Relaxed crystal structures

TaTe5 (Cmcm), relaxed in rev-vdW-DF2:
{"group": "Cmcm", "cell": {"a": 3.764, "b": 13.916, "c": 14.086}, "sites": [["Ta", "4c", 0, 0.1958, 0.25], ["Te", "4c", 0, 0.8515, 0.25], ["Te", "8f", 0, 0.3022, 0.067], ["Te", "8f", 0, 0.4172, 0.646]]}

PaTe5 (Cmcm), relaxed in rev-vdW-DF2:
{"group": "Cmcm", "cell": {"a": 4.232, "b": 14.518, "c": 14.162}, "sites": [["Pa", "4c", 0, 0.1941, 0.25], ["Te", "4c", 0, 0.8455, 0.25], ["Te", "8f", 0, 0.2969, 0.0629], ["Te", "8f", 0, 0.4284, 0.6492]]}

TaPo2Te3 (Cmcm), relaxed in rev-vdW-DF2:
{"group": "Cmcm", "cell": {"a": 3.759, "b": 13.778, "c": 14.686}, "sites": [["Ta", "4c", 0, 0.196, 0.25], ["Te", "4c", 0, 0.8541, 0.25], ["Po", "8f", 0, 0.3113, 0.0681], ["Te", "8f", 0, 0.4122, 0.6461]]}

HfPo2Te3 (Cmcm), relaxed in rev-vdW-DF2:
{"group": "Cmcm", "cell": {"a": 4.017, "b": 14.527, "c": 14.366}, "sites": [["Hf", "4c", 0, 0.1896, 0.25], ["Te", "4c", 0, 0.8407, 0.25], ["Po", "8f", 0, 0.2988, 0.0653], ["Te", "8f", 0, 0.4231, 0.6521]]}

BiTe5 (Cmcm), relaxed in rev-vdW-DF2:
{"group": "Cmcm", "cell": {"a": 6.353, "b": 9.032, "c": 13.83}, "sites": [["Bi", "4c", 0, 0.1244, 0.25], ["Te", "4c", 0, 0.6219, 0.25], ["Te", "8f", 0, 0.3719, 0.0914], ["Te", "8f", 0, 0.8747, 0.085]]}

PoTe (Cmcm), relaxed in rev-vdW-DF2:
{"group": "Cmcm", "cell": {"a": 6.525, "b": 9.479, "c": 13.419}, "sites": [["Po", "4c", 0, 0.1213, 0.25], ["Te", "4c", 0, 0.6254, 0.25], ["Po", "8f", 0, 0.3746, 0.0851], ["Te", "8f", 0, 0.874, 0.0816]]}

PoTe5 (Cmcm), relaxed in rev-vdW-DF2:
{"group": "Cmcm", "cell": {"a": 6.428, "b": 9.364, "c": 13.159}, "sites": [["Po", "4c", 0, 0.1249, 0.25], ["Te", "4c", 0, 0.6252, 0.25], ["Te", "8f", 0, 0.3761, 0.0843], ["Te", "8f", 0, 0.8741, 0.0826]]}

BiPo2Te3 (Cmcm), relaxed in r2SCAN+rVV10:
{"group": "Cmcm", "cell": {"a": 6.413, "b": 9.107, "c": 14.039}, "sites": [["Bi", "4c", 0, 0.1281, 0.25], ["Te", "4c", 0, 0.62, 0.25], ["Te", "8f", 0, 0.3713, 0.0927], ["Po", "8f", 0, 0.8748, 0.0855]]}

AuPo2Te3 (Cmcm), relaxed in LDA:
{"group": "Cmcm", "cell": {"a": 6.194, "b": 8.61, "c": 13.247}, "sites": [["Au", "4c", 0, 0.13, 0.25], ["Te", "4c", 0, 0.6164, 0.25], ["Te", "8f", 0, 0.3511, 0.0981], ["Po", "8f", 0, 0.8894, 0.1005]]}

AgTe5 (Cmcm), relaxed in rev-vdW-DF2:
{"group": "Cmcm", "cell": {"a": 6.139, "b": 8.671, "c": 13.394}, "sites": [["Ag", "4c", 0, 0.1247, 0.25], ["Te", "4c", 0, 0.6178, 0.25], ["Te", "8f", 0, 0.3614, 0.0966], ["Te", "8f", 0, 0.8856, 0.0964]]}

CuTe5 (Cmcm), relaxed in rev-vdW-DF2:
{"group": "Cmcm", "cell": {"a": 6.087, "b": 8.551, "c": 13.123}, "sites": [["Cu", "4c", 0, 0.1294, 0.25], ["Te", "4c", 0, 0.6202, 0.25], ["Te", "8f", 0, 0.3512, 0.1001], ["Te", "8f", 0, 0.8988, 0.1049]]}

AgSbTe4 (Cmcm), relaxed in rev-vdW-DF2:
{"group": "Cmcm", "cell": {"a": 6.061, "b": 8.646, "c": 13.49}, "sites": [["Ag", "4c", 0, 0.1285, 0.25], ["Sb", "4c", 0, 0.6225, 0.25], ["Te", "8f", 0, 0.3625, 0.0957], ["Te", "8f", 0, 0.8885, 0.1011]]}

CuTe2 (Pa-3), relaxed in rev-vdW-DF2:
{"group": "Pa-3", "cell": {"a": 6.613}, "sites": [["Cu", "4a", 0, 0, 0], ["Te", "8c", 0.3762, 0.3762, 0.3762]]}

CuTe5 (Cmcm), relaxed in r2SCAN+rVV10:
{"group": "Cmcm", "cell": {"a": 5.989, "b": 8.344, "c": 13.745}, "sites": [["Cu", "4c", 0, 0.1299, 0.25], ["Te", "4c", 0, 0.6258, 0.25], ["Te", "8f", 0, 0.3552, 0.106], ["Te", "8f", 0, 0.9001, 0.1085]]}

CuTe5 (Cmcm), relaxed in rev-vdW-DF2:
{"group": "Cmcm", "cell": {"a": 3.168, "b": 53.082, "c": 4.147}, "sites": [["Cu", "4c", 0, 0.7559, 0.25], ["Te", "4c", 0, 0.0225, 0.25], ["Te", "4c", 0, 0.9304, 0.25], ["Te", "4c", 0, 0.1139, 0.25], ["Te", "4c", 0, 0.8422, 0.25], ["Te", "4c", 0, 0.2133, 0.25]]}

CuTe5 (P-3m1), relaxed in rev-vdW-DF2:
{"group": "P-3m1", "cell": {"a": 4.136, "c": 11.179}, "sites": [["Cu", "1a", 0, 0, 0], ["Te", "2d", "1/3", "2/3", 0.1214], ["Te", "2d", "1/3", "2/3", 0.6805], ["Te", "1b", 0, 0, 0.5]]}

CuTe5 (C2/m), relaxed in rev-vdW-DF2:
{"group": "C2/m", "cell": {"a": 7.473, "b": 4.064, "c": 11.168, "beta": 92.7}, "sites": [["Cu", "2a", 0, 0, 0], ["Te", "4i", 0.3614, 0, 0.1225], ["Te", "4i", 0.6442, 0, 0.3194], ["Te", "2c", 0, 0, 0.5]]}
